Relaxed structures: Pd(001) on LaAlO3(11−20) (rhombohedral perovskite structure)

The metal film is strained to fit the substrate, and the learned potential PET-MAD placed it. DFT then relaxed the substrate's upper half and the film's two nearest planes, with the rest of the film rigid.

The substrate's slab alone (24 Al, 24 La and 72 O atoms), relaxed in r2SCAN+rVV10:
120
Lattice="-7.5637 0 0 0.0408 -16.0306 0 0 0 28.8155" pbc="T T F"
O -3.765 -14.36 5.5
O -7.512 -12.362 5.5
O -3.779 -9.016 5.5
O -7.526 -7.019 5.5
O -3.793 -3.673 5.5
O -7.539 -1.675 5.5
La -1.857 -13.361 6.418
O -1.864 -10.689 6.412
La -1.871 -8.017 6.418
O -1.878 -5.346 6.412
La -1.884 -2.674 6.418
O -1.891 -0.002 6.412
La -5.639 -13.361 6.457
O -5.646 -10.688 6.539
La -5.652 -8.018 6.457
O -5.66 -5.345 6.539
La -5.666 -2.674 6.457
O -5.673 -0.001 6.539
Al -3.723 -15.815 6.594
Al 0.009 -10.907 6.594
Al -3.737 -10.471 6.594
Al -0.005 -5.563 6.594
Al -3.751 -5.128 6.594
Al -0.018 -0.22 6.594
O -0.016 -14.601 7.616
O -3.7 -12.12 7.615
O -0.029 -9.258 7.616
O -3.713 -6.776 7.615
O -0.043 -3.914 7.616
O -3.727 -1.433 7.615
O -3.678 -14.834 8.091
O -0.037 -11.887 8.091
O -3.692 -9.49 8.091
O -0.05 -6.543 8.091
O -3.705 -4.147 8.091
O -0.064 -1.2 8.091
O -5.639 -13.36 9.063
O -5.653 -8.016 9.063
O -5.666 -2.672 9.063
Al -7.517 -13.366 9.187
Al -3.761 -13.354 9.187
La -5.646 -10.688 9.209
La -1.864 -10.688 9.22
Al -7.531 -8.022 9.187
Al -3.774 -8.01 9.187
La -5.66 -5.345 9.209
La -1.877 -5.345 9.22
Al -7.544 -2.679 9.187
Al -3.788 -2.667 9.187
La -5.673 -0.001 9.209
La -1.891 -0.001 9.22
O -1.857 -13.359 9.293
O -1.871 -8.016 9.293
O -1.885 -2.672 9.293
O -7.421 -14.769 10.464
O -3.857 -11.948 10.464
O -7.434 -9.426 10.464
O -3.871 -6.605 10.464
O -7.448 -4.082 10.464
O -3.884 -1.261 10.464
O -3.85 -14.62 10.614
O -7.427 -12.098 10.614
O -3.864 -9.277 10.614
O -7.441 -6.754 10.614
O -3.878 -3.933 10.614
O -7.455 -1.411 10.614
O -1.864 -10.688 11.786
O -1.878 -5.344 11.786
O -1.891 -0.001 11.786
Al -3.754 -16.025 11.891
La -5.639 -13.36 11.869
La -1.858 -13.36 11.858
Al -7.524 -10.694 11.891
Al -3.768 -10.682 11.891
La -5.653 -8.017 11.869
La -1.871 -8.017 11.858
Al -7.537 -5.35 11.891
Al -3.781 -5.338 11.891
La -5.666 -2.673 11.869
La -1.885 -2.673 11.858
Al -7.551 -0.007 11.891
O -5.646 -10.688 12.015
O -5.659 -5.344 12.015
O -5.673 0 12.015
O -0.03 -14.558 12.986
O -3.685 -12.162 12.986
O -0.044 -9.214 12.986
O -3.699 -6.819 12.986
O -0.057 -3.871 12.986
O -3.712 -1.475 12.986
O -3.692 -14.791 13.462
O -0.022 -11.929 13.462
O -3.706 -9.448 13.462
O -0.035 -6.585 13.462
O -3.72 -4.104 13.462
O -0.049 -1.242 13.462
Al 0.016 -13.579 14.483
O -5.639 -13.361 14.538
Al -3.731 -13.142 14.483
Al 0.002 -8.235 14.483
O -5.653 -8.018 14.538
Al -3.744 -7.799 14.483
Al -0.011 -2.891 14.483
O -5.666 -2.674 14.538
Al -3.758 -2.455 14.483
La -5.646 -10.688 14.621
La -5.66 -5.345 14.621
La -5.673 -0.001 14.621
O -1.857 -13.36 14.664
La -1.864 -10.689 14.659
O -1.871 -8.016 14.664
La -1.878 -5.346 14.659
O -1.885 -2.672 14.664
La -1.891 -0.002 14.659
O -7.506 -15.033 15.577
O -3.773 -11.688 15.577
O -7.52 -9.69 15.577
O -3.786 -6.345 15.577
O -7.534 -4.346 15.577
O -3.8 -1.001 15.577

The strained film alone (64 Pd atoms), relaxed in r2SCAN+rVV10:
64
Lattice="-7.5637 0 0 0.0408 -16.0306 0 0 0 28.8155" pbc="T T F"
Pd -4.057 -14.293 17.892
Pd -0.275 -14.293 17.892
Pd -5.953 -12.289 17.892
Pd -2.171 -12.289 17.892
Pd -4.067 -10.285 17.892
Pd -0.285 -10.285 17.892
Pd -5.963 -8.281 17.892
Pd -2.181 -8.281 17.892
Pd -4.077 -6.278 17.892
Pd -0.295 -6.278 17.892
Pd -5.973 -4.274 17.892
Pd -2.191 -4.274 17.892
Pd -4.088 -2.27 17.892
Pd -0.306 -2.27 17.892
Pd -5.984 -0.266 17.892
Pd -2.202 -0.266 17.892
Pd -5.947 -14.293 19.82
Pd -2.165 -14.293 19.82
Pd -4.061 -12.289 19.82
Pd -0.28 -12.289 19.82
Pd -5.957 -10.285 19.82
Pd -2.176 -10.285 19.82
Pd -4.072 -8.281 19.82
Pd -0.29 -8.281 19.82
Pd -5.968 -6.277 19.82
Pd -2.186 -6.277 19.82
Pd -4.082 -4.274 19.82
Pd -0.3 -4.274 19.82
Pd -5.978 -2.27 19.82
Pd -2.196 -2.27 19.82
Pd -4.092 -0.266 19.82
Pd -0.31 -0.266 19.82
Pd -4.055 -14.292 21.749
Pd -0.273 -14.292 21.749
Pd -5.951 -12.288 21.749
Pd -2.17 -12.288 21.749
Pd -4.066 -10.284 21.749
Pd -0.284 -10.284 21.749
Pd -5.962 -8.28 21.749
Pd -2.18 -8.28 21.749
Pd -4.076 -6.276 21.749
Pd -0.294 -6.276 21.749
Pd -5.972 -4.273 21.749
Pd -2.19 -4.273 21.749
Pd -4.086 -2.269 21.749
Pd -0.304 -2.269 21.749
Pd -5.982 -0.265 21.749
Pd -2.2 -0.265 21.749
Pd -5.946 -14.292 23.695
Pd -2.164 -14.292 23.695
Pd -4.061 -12.288 23.695
Pd -0.279 -12.288 23.695
Pd -5.957 -10.284 23.695
Pd -2.175 -10.284 23.695
Pd -4.071 -8.28 23.695
Pd -0.289 -8.28 23.695
Pd -5.967 -6.276 23.695
Pd -2.185 -6.276 23.695
Pd -4.081 -4.273 23.695
Pd -0.299 -4.273 23.695
Pd -5.977 -2.269 23.695
Pd -2.195 -2.269 23.695
Pd -4.091 -0.265 23.695
Pd -0.309 -0.265 23.695
